Relaxed surfaces of TiMoRu2 (Fm-3m)

Miller indices refer to the conventional cell with roughly a = 6.1 Å. A slab's termination, or an adsorbate's site, needn't be the most stable one. Unless it was free, the lattice is the bulk crystal's, which may come from another functional.

A (110) slab (7 Mo, 14 Ru and 7 Ti atoms), relaxed in PBEsol with the first 12 atoms held:
28
Lattice="4.3297 0 0 0 6.1231 0 0 0 27.6891" pbc="T T F"
Ti 0 0 11.68
Ru 2.165 1.531 11.68
Mo 0 3.062 11.68
Ru 2.165 4.592 11.68
Mo 2.165 0 13.845
Ru 0 1.531 13.845
Ti 2.165 3.062 13.845
Ru 0 4.592 13.845
Ti 0 0 16.009
Ru 2.165 1.531 16.009
Mo 0 3.062 16.009
Ru 2.165 4.592 16.009
Ti 0 0 7.198
Mo 0 3.062 7.372
Ru 2.165 1.571 7.497
Ru 2.165 4.552 7.497
Mo 2.165 0 9.421
Ru 0 1.493 9.539
Ti 2.165 3.062 9.488
Ru 0 4.63 9.539
Ru 0 1.493 18.15
Ru 0 4.63 18.15
Ti 2.165 3.062 18.201
Mo 2.165 0 18.268
Ru 2.165 1.571 20.192
Ru 2.165 4.552 20.192
Mo 0 3.062 20.317
Ti 0 0 20.492

A (111) slab (8 Mo, 16 Ru and 8 Ti atoms), relaxed in PBEsol with the first 14 atoms held:
32
Lattice="4.3297 0 0 0 7.4992 0 0 0 28.8407" pbc="T T F"
Ru 2.165 1.25 11.769
Ru 0 4.999 11.769
Mo 0 0 12.653
Mo 2.165 3.75 12.653
Ru 0 2.5 13.537
Ru 2.165 6.249 13.537
Ti 2.165 1.25 14.42
Ti 0 4.999 14.42
Ru 0 0 15.304
Ru 2.165 3.75 15.304
Mo 0 2.5 16.188
Mo 2.165 6.249 16.188
Ru 2.165 1.25 17.072
Ru 0 4.999 17.072
Ti 0 7.449 7.56
Ru 0 2.455 8.449
Ru 2.165 6.294 8.459
Mo 2.165 1.283 9.007
Mo 0 4.934 8.981
Ru 2.165 3.801 10.054
Ru 0 7.448 10.097
Ti 0 2.495 10.811
Ti 2.165 6.247 10.851
Ti 0 0.002 17.989
Ti 2.165 3.755 18.03
Ru 2.165 6.301 18.744
Ru 0 2.448 18.787
Mo 0 4.966 19.834
Mo 2.165 1.315 19.86
Ru 2.165 3.794 20.391
Ru 0 7.455 20.381
Ti 2.165 6.299 21.281

A (331) slab (16 Mo, 32 Ru and 16 Ti atoms), relaxed in PBEsol with the first 22 atoms held:
64
Lattice="4.3297 0 0 0 18.8727 0 0 0 25.9379" pbc="T T F"
Ru 2.165 2.483 11.213
Ru 0 11.92 11.213
Ti 0 0.993 11.564
Ti 2.165 10.43 11.564
Ru 0 8.94 11.915
Ru 2.165 18.376 11.915
Mo 2.165 7.45 12.267
Mo 0 16.886 12.267
Ru 0 5.96 12.618
Ru 2.165 15.396 12.618
Ti 2.165 4.47 12.969
Ti 0 13.906 12.969
Ru 0 2.98 13.32
Ru 2.165 12.416 13.32
Mo 2.165 1.49 13.671
Mo 0 10.926 13.671
Ru 0 0 14.023
Ru 2.165 9.436 14.023
Ti 0 7.946 14.374
Ti 2.165 17.383 14.374
Ru 2.165 6.456 14.725
Ru 0 15.893 14.725
Ti 0 18.653 7.537
Ru 2.165 17.24 7.926
Ru 0 7.803 8.018
Mo 0 15.765 8.086
Mo 2.165 6.432 8.261
Ti 2.165 3.429 8.6
Ru 0 4.868 8.555
Ti 0 12.823 8.591
Ru 2.165 14.38 8.563
Ru 0 1.917 9.223
Mo 2.165 0.53 9.277
Mo 0 9.945 9.323
Ru 2.165 11.386 9.266
Ru 2.165 8.505 9.83
Ru 0 17.814 9.863
Ti 0 6.948 10.155
Ti 2.165 16.371 10.153
Ru 0 14.824 10.545
Ru 2.165 5.358 10.577
Mo 0 3.968 10.812
Mo 2.165 13.367 10.814
Mo 0 5.009 15.124
Mo 2.165 14.408 15.126
Ru 2.165 3.552 15.393
Ru 0 13.018 15.361
Ti 0 2.005 15.785
Ti 2.165 11.428 15.783
Ru 2.165 0.562 16.075
Ru 0 9.871 16.108
Mo 2.165 8.431 16.615
Ru 0 6.991 16.672
Ru 2.165 16.459 16.715
Mo 0 17.846 16.661
Ti 2.165 5.553 17.347
Ti 0 14.947 17.337
Ru 0 3.996 17.375
Ru 2.165 13.508 17.383
Mo 0 11.944 17.677
Mo 2.165 2.611 17.852
Ru 2.165 10.573 17.92
Ru 0 1.136 18.012
Ti 2.165 18.595 18.401

A (211) slab (9 Mo, 18 Ru and 9 Ti atoms), relaxed in PBEsol with the first 12 atoms held:
36
Lattice="4.3297 0 0 0 10.6055 0 0 0 24.699" pbc="T T F"
Mo 2.165 1.768 11.1
Ru 2.165 4.419 11.1
Ti 2.165 7.07 11.1
Ru 2.165 9.722 11.1
Ru 0 0.884 12.349
Ti 0 3.535 12.349
Ru 0 6.187 12.349
Mo 0 8.838 12.349
Ti 2.165 0 13.599
Ru 2.165 2.651 13.599
Mo 2.165 5.303 13.599
Ru 2.165 7.954 13.599
Ru 0 4.699 7.367
Ti 0 7.296 7.437
Mo 0 2.091 7.543
Ru 0 9.973 7.636
Ti 2.165 3.735 8.418
Mo 2.165 9.035 8.521
Ru 2.165 1.124 8.59
Ru 2.165 6.459 8.665
Mo 0 5.232 9.642
Ti 0 0.028 9.844
Ru 0 7.957 9.912
Ru 0 2.655 9.963
Ru 0 4.416 14.736
Ru 0 9.719 14.787
Ti 0 7.042 14.855
Mo 0 1.838 15.057
Ru 2.165 0.611 16.034
Ru 2.165 5.946 16.109
Mo 2.165 8.641 16.178
Ti 2.165 3.335 16.281
Ru 0 7.703 17.063
Mo 0 4.979 17.156
Ru 0 2.371 17.332
Ti 0 10.38 17.262

A (311) slab (7 Mo, 14 Ru and 7 Ti atoms), relaxed in PBEsol with the first 10 atoms held:
28
Lattice="4.3297 0 0 -2.1648 7.18 0 0 0 27.1618" pbc="T T F"
Ti 0 0 11.504
Ru 2.165 4.569 11.965
Mo 2.165 1.958 12.427
Ru 0 6.527 12.889
Ti 0 3.916 13.35
Ru 0 1.305 13.812
Mo 2.165 5.875 14.273
Ru 2.165 3.264 14.735
Ti 2.165 0.653 15.196
Ru 0 5.222 15.658
Ru 2.165 1.957 7.661
Ti 0 6.617 7.855
Ru 0 4.149 8.372
Mo 0 1.452 8.662
Ru 2.165 6.107 9.238
Ti 2.165 3.387 9.556
Ru 2.165 0.679 10.17
Mo 0 5.188 10.509
Ru 0 2.523 11.097
Mo 0 2.572 16.186
Ru 2.165 7.076 16.581
Ti 2.165 4.314 17.051
Ru 2.165 1.533 17.674
Mo 0 6.201 18.063
Ru 0 3.314 18.611
Ti 0 0.895 19.013
Ru 2.165 5.497 19.104
Mo 2.165 3.114 19.734

A (221) slab (10 Mo, 20 Ru and 10 Ti atoms), relaxed in PBEsol with the first 14 atoms held:
40
Lattice="4.3297 0 0 0 12.9891 0 0 0 24.9052" pbc="T T F"
Mo 2.165 0.722 10.922
Ti 0 7.216 10.922
Ru 2.165 5.773 11.432
Ru 0 12.267 11.432
Mo 0 4.33 11.942
Ti 2.165 10.824 11.942
Ru 2.165 2.886 12.453
Ru 0 9.381 12.453
Ti 0 1.443 12.963
Mo 2.165 7.938 12.963
Ru 2.165 0 13.473
Ru 0 6.495 13.473
Ti 2.165 5.051 13.983
Mo 0 11.546 13.983
Ru 2.165 4.179 7.662
Mo 0 2.851 8.028
Ti 2.165 9.243 8.062
Ru 2.165 1.345 8.552
Ru 0 7.84 8.602
Ti 0 12.914 8.74
Mo 2.165 6.445 8.773
Ru 0 5.051 9.447
Ru 2.165 11.505 9.515
Mo 0 10.118 9.737
Ti 2.165 3.584 9.871
Ru 0 2.068 10.464
Ru 2.165 8.631 10.475
Ru 0 3.637 14.431
Ru 2.165 10.2 14.442
Ti 0 8.684 15.034
Mo 2.165 2.15 15.168
Ru 0 0.762 15.39
Ru 2.165 7.217 15.458
Mo 0 5.823 16.132
Ti 2.165 12.343 16.165
Ru 2.165 4.428 16.303
Ru 0 10.923 16.353
Ti 0 3.025 16.843
Mo 2.165 9.417 16.877
Ru 0 8.088 17.243
